Relaxed surfaces of MgBe2N2 (P-3m1)

Miller indices refer to the conventional cell with roughly a = 3.0 Å, c = 5.0 Å. A slab's termination, or an adsorbate's site, needn't be the most stable one. Unless it was free, the lattice is the bulk crystal's, which may come from another functional.

A (01-11) slab (12 Be, 6 Mg and 12 N atoms), relaxed in r2SCAN:
30
Lattice="2.9394 0 0 -1.4697 5.664 0 0 0 27.0298" pbc="T T F"
Be 1.47 3.239 7.384
N 0 4.024 7.665
Mg 0 0.059 7.753
N 1.47 1.661 7.975
Be 0 2.397 8.527
Be 0 4.372 9.431
N 1.47 5.17 9.965
Mg 1.47 1.135 10.108
N 0 2.783 10.241
Be 1.47 3.588 10.774
Be 1.47 5.505 11.708
N 1.47 0.651 12.249
Mg 0 2.289 12.377
N 1.47 3.925 12.507
Be 0 4.733 13.049
Be 1.47 0.988 13.981
N 0 1.795 14.523
Mg 1.47 3.432 14.653
N 0 5.069 14.781
Be 0 0.215 15.321
Be 0 2.132 16.256
N 1.47 2.937 16.789
Mg 0 4.586 16.922
N 0 0.55 17.065
Be 1.47 1.348 17.599
Be 1.47 3.323 18.503
N 0 4.059 19.054
Mg 1.47 5.662 19.276
N 1.47 1.697 19.365
Be 0 2.482 19.646

A (0001) slab (6 Be, 3 Mg and 6 N atoms), relaxed in r2SCAN:
15
Lattice="2.9394 0 0 -1.4697 2.5456 0 0 0 28.2047" pbc="T T F"
Be 0 1.697 7.242
N 1.47 0.849 7.585
Mg 0 0 9.039
N 0 1.697 10.446
Be 1.47 0.849 10.923
Be 0 1.697 12.221
N 1.47 0.849 12.699
Mg 0 0 14.102
N 0 1.697 15.506
Be 1.47 0.849 15.984
Be 0 1.697 17.281
N 1.47 0.849 17.758
Mg 0 0 19.166
N 0 1.697 20.62
Be 1.47 0.849 20.963
